Relaxed structures from a DFT study of ZrCl4 adsorbed on diamond(100)-(2×1), with one H on each dimer atom

They can include metastable forms and reference structures, such as a clean host or a free molecule. Learned potentials proposed many of the starting structures, and made any amorphous part.

A slab (C128Cl4H32Zr), relaxed in r2SCAN+rVV10 with the first 64 atoms held:
165
Lattice="10.0616 0 0 0 10.0616 0 0 0 29" pbc="T T F"
H 0 0.053 5.001
H 2.515 0.054 5
H 5.031 0.055 5
H 7.546 0.054 5
H 0 2.539 5.028
H 2.516 2.54 5.028
H 5.031 2.541 5.029
H 7.546 2.54 5.028
H 0 5.085 5
H 2.516 5.085 5
H 5.031 5.085 5.001
H 7.546 5.085 5
H 0 7.57 5.028
H 2.517 7.57 5.029
H 5.031 7.57 5.028
H 7.545 7.57 5.029
C 0 0.473 6.012
C 2.515 0.473 6.011
C 5.031 0.474 6.012
C 7.546 0.473 6.011
C 0 2.096 6.029
C 2.515 2.097 6.029
C 5.031 2.097 6.03
C 7.546 2.097 6.029
C 0 5.504 6.012
C 2.515 5.504 6.012
C 5.031 5.504 6.012
C 7.546 5.504 6.012
C 0 7.127 6.03
C 2.516 7.127 6.03
C 5.031 7.127 6.029
C 7.546 7.127 6.03
C 1.258 0.11 6.818
C 3.773 0.11 6.818
C 6.288 0.11 6.818
C 8.804 0.11 6.818
C 1.258 2.446 6.843
C 3.773 2.446 6.844
C 6.289 2.446 6.844
C 8.804 2.446 6.843
C 1.258 5.141 6.818
C 3.773 5.141 6.819
C 6.288 5.141 6.819
C 8.804 5.141 6.818
C 1.258 7.477 6.843
C 3.774 7.477 6.843
C 6.288 7.477 6.843
C 8.804 7.477 6.843
C 1.258 3.808 7.638
C 3.773 3.808 7.638
C 6.289 3.808 7.638
C 8.804 3.808 7.638
C 1.258 8.839 7.638
C 3.773 8.839 7.638
C 6.288 8.839 7.638
C 8.804 8.839 7.638
C 1.258 1.258 7.823
C 3.773 1.258 7.823
C 6.288 1.258 7.823
C 8.804 1.258 7.823
C 1.258 6.289 7.823
C 3.773 6.289 7.824
C 6.288 6.289 7.824
C 8.804 6.289 7.823
C 0 3.809 8.563
C 2.515 3.809 8.563
C 5.031 3.809 8.563
C 7.546 3.809 8.563
C 0 8.839 8.563
C 2.515 8.839 8.563
C 5.031 8.839 8.563
C 7.546 8.839 8.563
C 0 1.261 8.674
C 2.515 1.261 8.675
C 5.031 1.261 8.675
C 7.546 1.261 8.675
C 0 6.292 8.675
C 2.515 6.292 8.675
C 5.031 6.292 8.675
C 7.546 6.292 8.675
C 0 2.556 9.456
C 2.515 2.555 9.456
C 5.031 2.556 9.456
C 7.546 2.556 9.456
C 0 7.587 9.457
C 2.515 7.587 9.457
C 5.031 7.587 9.457
C 7.546 7.587 9.457
C 0 0.008 9.568
C 2.515 0.008 9.569
C 5.031 0.008 9.569
C 7.546 0.008 9.568
C 0 5.039 9.569
C 2.515 5.039 9.569
C 5.031 5.039 9.569
C 7.546 5.039 9.569
C 1.257 2.558 10.307
C 3.773 2.558 10.308
C 6.288 2.558 10.307
C 8.805 2.558 10.307
C 1.258 7.589 10.309
C 3.773 7.589 10.309
C 6.289 7.589 10.308
C 8.804 7.589 10.308
C 1.258 0.009 10.494
C 3.773 0.009 10.494
C 6.288 0.009 10.493
C 8.804 0.009 10.493
C 1.258 5.04 10.494
C 3.773 5.04 10.494
C 6.289 5.04 10.494
C 8.804 5.04 10.494
C 1.258 1.371 11.289
C 3.773 1.371 11.289
C 6.289 1.371 11.287
C 8.805 1.371 11.286
C 1.257 3.707 11.312
C 3.772 3.707 11.312
C 6.289 3.707 11.313
C 8.804 3.706 11.313
C 1.258 6.402 11.289
C 3.773 6.402 11.289
C 6.289 6.402 11.289
C 8.804 6.402 11.289
C 1.258 8.738 11.313
C 3.773 8.738 11.314
C 6.289 8.738 11.313
C 8.804 8.738 11.313
C 0 1.721 12.102
C 2.515 1.722 12.102
C 5.031 1.72 12.102
C 7.547 1.72 12.099
C 0 3.344 12.119
C 2.515 3.345 12.118
C 5.031 3.343 12.117
C 7.547 3.342 12.119
C 0 6.752 12.103
C 2.515 6.752 12.103
C 5.031 6.752 12.103
C 7.546 6.752 12.103
C 0 8.375 12.12
C 2.515 8.375 12.12
C 5.031 8.375 12.12
C 7.546 8.375 12.12
H 2.515 1.281 13.104
H 5.03 1.275 13.103
H 7.55 1.276 13.097
H 10.06 1.28 13.104
H 0 3.763 13.131
H 2.513 3.767 13.127
H 5.029 3.773 13.126
H 7.549 3.761 13.13
H -0.001 6.311 13.105
H 2.516 6.31 13.105
H 5.031 6.311 13.105
H 7.547 6.311 13.104
H 0 8.794 13.131
H 2.515 8.794 13.131
H 5.032 8.794 13.132
H 7.546 8.795 13.132
Cl 6.252 5.104 15.626
Cl 3.302 2.672 15.747
Cl 6.856 1.324 15.798
Zr 5.477 3.074 16.46
Cl 5.49 3.178 18.779

A slab (C128Cl4H32Zr), relaxed in r2SCAN+rVV10 with the first 64 atoms held:
165
Lattice="10.0616 0 0 0 10.0616 0 0 0 29" pbc="T T F"
H 0 0.053 5.001
H 2.515 0.054 5
H 5.031 0.055 5
H 7.546 0.054 5
H 0 2.539 5.028
H 2.516 2.54 5.028
H 5.031 2.541 5.029
H 7.546 2.54 5.028
H 0 5.085 5
H 2.516 5.085 5
H 5.031 5.085 5.001
H 7.546 5.085 5
H 0 7.57 5.028
H 2.517 7.57 5.029
H 5.031 7.57 5.028
H 7.545 7.57 5.029
C 0 0.473 6.012
C 2.515 0.473 6.011
C 5.031 0.474 6.012
C 7.546 0.473 6.011
C 0 2.096 6.029
C 2.515 2.097 6.029
C 5.031 2.097 6.03
C 7.546 2.097 6.029
C 0 5.504 6.012
C 2.515 5.504 6.012
C 5.031 5.504 6.012
C 7.546 5.504 6.012
C 0 7.127 6.03
C 2.516 7.127 6.03
C 5.031 7.127 6.029
C 7.546 7.127 6.03
C 1.258 0.11 6.818
C 3.773 0.11 6.818
C 6.288 0.11 6.818
C 8.804 0.11 6.818
C 1.258 2.446 6.843
C 3.773 2.446 6.844
C 6.289 2.446 6.844
C 8.804 2.446 6.843
C 1.258 5.141 6.818
C 3.773 5.141 6.819
C 6.288 5.141 6.819
C 8.804 5.141 6.818
C 1.258 7.477 6.843
C 3.774 7.477 6.843
C 6.288 7.477 6.843
C 8.804 7.477 6.843
C 1.258 3.808 7.638
C 3.773 3.808 7.638
C 6.289 3.808 7.638
C 8.804 3.808 7.638
C 1.258 8.839 7.638
C 3.773 8.839 7.638
C 6.288 8.839 7.638
C 8.804 8.839 7.638
C 1.258 1.258 7.823
C 3.773 1.258 7.823
C 6.288 1.258 7.823
C 8.804 1.258 7.823
C 1.258 6.289 7.823
C 3.773 6.289 7.824
C 6.288 6.289 7.824
C 8.804 6.289 7.823
C 0 3.809 8.563
C 2.515 3.809 8.563
C 5.031 3.809 8.563
C 7.546 3.809 8.563
C 0 8.839 8.563
C 2.515 8.839 8.563
C 5.031 8.839 8.563
C 7.546 8.839 8.563
C 0 1.261 8.675
C 2.515 1.261 8.675
C 5.031 1.261 8.675
C 7.546 1.261 8.675
C 0 6.292 8.675
C 2.515 6.292 8.675
C 5.031 6.292 8.676
C 7.546 6.292 8.675
C 0 2.555 9.456
C 2.516 2.556 9.456
C 5.031 2.556 9.456
C 7.546 2.555 9.457
C 0 7.587 9.457
C 2.515 7.587 9.457
C 5.031 7.587 9.457
C 7.546 7.587 9.457
C 0 0.008 9.569
C 2.515 0.008 9.569
C 5.031 0.008 9.569
C 7.546 0.008 9.569
C 0 5.039 9.568
C 2.516 5.039 9.569
C 5.031 5.039 9.569
C 7.546 5.039 9.569
C 1.258 2.558 10.307
C 3.773 2.558 10.308
C 6.288 2.558 10.308
C 8.804 2.558 10.308
C 1.258 7.589 10.308
C 3.773 7.589 10.309
C 6.288 7.589 10.309
C 8.804 7.589 10.308
C 1.258 0.008 10.494
C 3.773 0.009 10.494
C 6.288 0.009 10.494
C 8.804 0.009 10.494
C 1.258 5.04 10.494
C 3.773 5.04 10.495
C 6.288 5.04 10.494
C 8.804 5.04 10.494
C 1.258 1.371 11.288
C 3.773 1.371 11.287
C 6.288 1.371 11.289
C 8.804 1.371 11.29
C 1.258 3.706 11.313
C 3.773 3.706 11.313
C 6.288 3.706 11.313
C 8.803 3.707 11.313
C 1.258 6.402 11.289
C 3.773 6.402 11.289
C 6.288 6.401 11.29
C 8.804 6.402 11.288
C 1.258 8.737 11.313
C 3.773 8.738 11.314
C 6.288 8.737 11.314
C 8.804 8.737 11.313
C 0.001 1.721 12.103
C 2.516 1.719 12.099
C 5.03 1.721 12.103
C 7.546 1.722 12.103
C 0.001 3.343 12.117
C 2.515 3.342 12.119
C 5.031 3.343 12.12
C 7.546 3.344 12.119
C -0.001 6.752 12.102
C 2.515 6.752 12.103
C 5.031 6.752 12.103
C 7.546 6.752 12.103
C 0 8.374 12.12
C 2.515 8.375 12.12
C 5.031 8.375 12.12
C 7.546 8.375 12.12
H 0.001 1.278 13.105
H 2.517 1.274 13.098
H 5.029 1.279 13.105
H 7.545 1.281 13.104
H -0.001 3.773 13.126
H 2.516 3.763 13.131
H 5.03 3.762 13.132
H 7.545 3.764 13.13
H 2.515 6.311 13.104
H 5.03 6.311 13.105
H 7.548 6.311 13.105
H 10.06 6.31 13.102
H 0 8.793 13.131
H 2.514 8.794 13.132
H 5.03 8.794 13.131
H 7.547 8.794 13.131
Cl 8.611 2.466 15.705
Cl 0.981 5.415 15.694
Cl 2.308 1.841 15.832
Zr 0.589 3.263 16.486
Cl 0.523 3.322 18.806

A slab (C128Cl4H32Zr), relaxed in r2SCAN+rVV10 with the first 64 atoms held:
165
Lattice="10.0616 0 0 0 10.0616 0 0 0 29" pbc="T T F"
H 0 0.053 5.001
H 2.515 0.054 5
H 5.031 0.055 5
H 7.546 0.054 5
H 0 2.539 5.028
H 2.516 2.54 5.028
H 5.031 2.541 5.029
H 7.546 2.54 5.028
H 0 5.085 5
H 2.516 5.085 5
H 5.031 5.085 5.001
H 7.546 5.085 5
H 0 7.57 5.028
H 2.517 7.57 5.029
H 5.031 7.57 5.028
H 7.545 7.57 5.029
C 0 0.473 6.012
C 2.515 0.473 6.011
C 5.031 0.474 6.012
C 7.546 0.473 6.011
C 0 2.096 6.029
C 2.515 2.097 6.029
C 5.031 2.097 6.03
C 7.546 2.097 6.029
C 0 5.504 6.012
C 2.515 5.504 6.012
C 5.031 5.504 6.012
C 7.546 5.504 6.012
C 0 7.127 6.03
C 2.516 7.127 6.03
C 5.031 7.127 6.029
C 7.546 7.127 6.03
C 1.258 0.11 6.818
C 3.773 0.11 6.818
C 6.288 0.11 6.818
C 8.804 0.11 6.818
C 1.258 2.446 6.843
C 3.773 2.446 6.844
C 6.289 2.446 6.844
C 8.804 2.446 6.843
C 1.258 5.141 6.818
C 3.773 5.141 6.819
C 6.288 5.141 6.819
C 8.804 5.141 6.818
C 1.258 7.477 6.843
C 3.774 7.477 6.843
C 6.288 7.477 6.843
C 8.804 7.477 6.843
C 1.258 3.808 7.638
C 3.773 3.808 7.638
C 6.289 3.808 7.638
C 8.804 3.808 7.638
C 1.258 8.839 7.638
C 3.773 8.839 7.638
C 6.288 8.839 7.638
C 8.804 8.839 7.638
C 1.258 1.258 7.823
C 3.773 1.258 7.823
C 6.288 1.258 7.823
C 8.804 1.258 7.823
C 1.258 6.289 7.823
C 3.773 6.289 7.824
C 6.288 6.289 7.824
C 8.804 6.289 7.823
C 0 3.808 8.563
C 2.515 3.808 8.563
C 5.031 3.808 8.563
C 7.546 3.808 8.563
C 0 8.839 8.563
C 2.515 8.839 8.563
C 5.031 8.839 8.563
C 7.546 8.839 8.563
C 0 1.26 8.675
C 2.515 1.26 8.675
C 5.031 1.26 8.675
C 7.546 1.26 8.675
C 0 6.292 8.675
C 2.515 6.292 8.675
C 5.031 6.292 8.676
C 7.546 6.292 8.675
C 0 2.555 9.456
C 2.515 2.555 9.456
C 5.031 2.555 9.457
C 7.546 2.555 9.456
C 0 7.586 9.457
C 2.515 7.586 9.457
C 5.031 7.586 9.457
C 7.546 7.586 9.457
C 0 0.008 9.569
C 2.515 0.008 9.569
C 5.031 0.008 9.569
C 7.546 0.008 9.569
C 0 5.039 9.568
C 2.515 5.039 9.569
C 5.031 5.039 9.569
C 7.546 5.039 9.569
C 1.258 2.558 10.308
C 3.773 2.558 10.308
C 6.289 2.558 10.307
C 8.804 2.558 10.307
C 1.258 7.589 10.309
C 3.773 7.589 10.309
C 6.288 7.589 10.309
C 8.804 7.589 10.309
C 1.258 0.008 10.494
C 3.773 0.008 10.494
C 6.289 0.008 10.494
C 8.804 0.008 10.494
C 1.258 5.04 10.494
C 3.773 5.039 10.495
C 6.288 5.039 10.494
C 8.804 5.039 10.494
C 1.257 1.371 11.289
C 3.773 1.37 11.289
C 6.289 1.371 11.288
C 8.804 1.371 11.289
C 1.257 3.706 11.312
C 3.773 3.706 11.313
C 6.289 3.706 11.313
C 8.803 3.706 11.312
C 1.258 6.401 11.29
C 3.773 6.401 11.29
C 6.288 6.401 11.29
C 8.804 6.401 11.29
C 1.258 8.737 11.314
C 3.773 8.737 11.314
C 6.288 8.737 11.314
C 8.804 8.737 11.314
C 0 1.722 12.102
C 2.515 1.72 12.102
C 5.032 1.72 12.101
C 7.546 1.721 12.102
C -0.001 3.344 12.117
C 2.515 3.343 12.118
C 5.031 3.342 12.119
C 7.546 3.343 12.12
C 0 6.751 12.103
C 2.515 6.752 12.103
C 5.031 6.752 12.103
C 7.546 6.752 12.103
C 0 8.374 12.12
C 2.515 8.375 12.12
C 5.031 8.375 12.12
C 7.546 8.374 12.12
H 0 1.282 13.105
H 2.513 1.274 13.102
H 5.034 1.276 13.1
H 7.545 1.28 13.105
H 2.513 3.773 13.126
H 5.033 3.762 13.13
H 7.547 3.763 13.131
H 10.06 3.767 13.126
H 0 6.31 13.105
H 2.515 6.311 13.106
H 5.031 6.31 13.105
H 7.546 6.31 13.105
H 0 8.794 13.132
H 2.516 8.794 13.132
H 5.03 8.794 13.132
H 7.546 8.793 13.132
Cl 3.873 4.968 15.649
Cl 4.058 1.138 15.783
Cl 0.673 2.881 15.785
Zr 2.889 3.026 16.474
Cl 2.936 3.111 18.793

A slab (C128Cl4H32Zr), relaxed in r2SCAN+rVV10 with the first 64 atoms held:
165
Lattice="10.0616 0 0 0 10.0616 0 0 0 29" pbc="T T F"
H 0 0.053 5.001
H 2.515 0.054 5
H 5.031 0.055 5
H 7.546 0.054 5
H 0 2.539 5.028
H 2.516 2.54 5.028
H 5.031 2.541 5.029
H 7.546 2.54 5.028
H 0 5.085 5
H 2.516 5.085 5
H 5.031 5.085 5.001
H 7.546 5.085 5
H 0 7.57 5.028
H 2.517 7.57 5.029
H 5.031 7.57 5.028
H 7.545 7.57 5.029
C 0 0.473 6.012
C 2.515 0.473 6.011
C 5.031 0.474 6.012
C 7.546 0.473 6.011
C 0 2.096 6.029
C 2.515 2.097 6.029
C 5.031 2.097 6.03
C 7.546 2.097 6.029
C 0 5.504 6.012
C 2.515 5.504 6.012
C 5.031 5.504 6.012
C 7.546 5.504 6.012
C 0 7.127 6.03
C 2.516 7.127 6.03
C 5.031 7.127 6.029
C 7.546 7.127 6.03
C 1.258 0.11 6.818
C 3.773 0.11 6.818
C 6.288 0.11 6.818
C 8.804 0.11 6.818
C 1.258 2.446 6.843
C 3.773 2.446 6.844
C 6.289 2.446 6.844
C 8.804 2.446 6.843
C 1.258 5.141 6.818
C 3.773 5.141 6.819
C 6.288 5.141 6.819
C 8.804 5.141 6.818
C 1.258 7.477 6.843
C 3.774 7.477 6.843
C 6.288 7.477 6.843
C 8.804 7.477 6.843
C 1.258 3.808 7.638
C 3.773 3.808 7.638
C 6.289 3.808 7.638
C 8.804 3.808 7.638
C 1.258 8.839 7.638
C 3.773 8.839 7.638
C 6.288 8.839 7.638
C 8.804 8.839 7.638
C 1.258 1.258 7.823
C 3.773 1.258 7.823
C 6.288 1.258 7.823
C 8.804 1.258 7.823
C 1.258 6.289 7.823
C 3.773 6.289 7.824
C 6.288 6.289 7.824
C 8.804 6.289 7.823
C 0 3.808 8.563
C 2.515 3.808 8.563
C 5.031 3.808 8.563
C 7.546 3.808 8.563
C 0 8.839 8.563
C 2.515 8.839 8.563
C 5.03 8.839 8.563
C 7.546 8.839 8.563
C 0 1.261 8.675
C 2.515 1.261 8.675
C 5.031 1.261 8.675
C 7.546 1.261 8.675
C 0 6.292 8.675
C 2.515 6.292 8.675
C 5.031 6.291 8.675
C 7.546 6.292 8.675
C 0 2.555 9.457
C 2.515 2.555 9.457
C 5.031 2.555 9.457
C 7.546 2.555 9.457
C 0 7.587 9.456
C 2.515 7.586 9.457
C 5.031 7.587 9.457
C 7.546 7.587 9.456
C 0 0.008 9.569
C 2.515 0.008 9.569
C 5.031 0.008 9.569
C 7.546 0.008 9.569
C 0 5.039 9.568
C 2.515 5.039 9.569
C 5.031 5.038 9.569
C 7.546 5.039 9.568
C 1.258 2.558 10.309
C 3.773 2.558 10.308
C 6.288 2.558 10.308
C 8.804 2.558 10.308
C 1.258 7.589 10.308
C 3.773 7.588 10.309
C 6.288 7.589 10.307
C 8.804 7.589 10.307
C 1.258 0.009 10.495
C 3.773 0.009 10.495
C 6.289 0.009 10.494
C 8.804 0.009 10.495
C 1.258 5.039 10.494
C 3.773 5.039 10.494
C 6.288 5.039 10.493
C 8.804 5.039 10.493
C 1.258 1.371 11.29
C 3.773 1.371 11.289
C 6.289 1.371 11.29
C 8.804 1.371 11.289
C 1.258 3.707 11.313
C 3.773 3.707 11.313
C 6.289 3.707 11.313
C 8.804 3.707 11.313
C 1.258 6.401 11.289
C 3.773 6.401 11.289
C 6.289 6.401 11.286
C 8.804 6.401 11.287
C 1.258 8.737 11.314
C 3.773 8.737 11.313
C 6.289 8.737 11.313
C 8.804 8.737 11.313
C 0 1.721 12.103
C 2.515 1.721 12.103
C 5.03 1.721 12.102
C 7.547 1.721 12.102
C 0 3.344 12.12
C 2.515 3.344 12.12
C 5.031 3.344 12.12
C 7.546 3.344 12.12
C 7.546 6.749 12.098
C -0.001 6.751 12.102
C 2.515 6.751 12.103
C 5.032 6.75 12.102
C 0 8.374 12.12
C 2.515 8.374 12.12
C 5.032 8.373 12.118
C 7.546 8.372 12.119
H -0.001 1.28 13.105
H 2.516 1.28 13.105
H 5.03 1.281 13.104
H 7.548 1.28 13.104
H -0.001 3.763 13.131
H 2.516 3.763 13.131
H 5.031 3.763 13.132
H 7.546 3.764 13.132
H 2.514 6.31 13.105
H 5.033 6.305 13.102
H 7.547 6.303 13.096
H 10.06 6.309 13.105
H 2.516 8.793 13.132
H 5.029 8.801 13.127
H 7.549 8.793 13.131
H 10.06 8.792 13.133
Cl 6.343 0.229 15.605
Cl 3.785 7.448 15.724
Cl 7.517 6.664 15.879
Zr 5.86 8.184 16.47
Cl 5.798 8.34 18.785
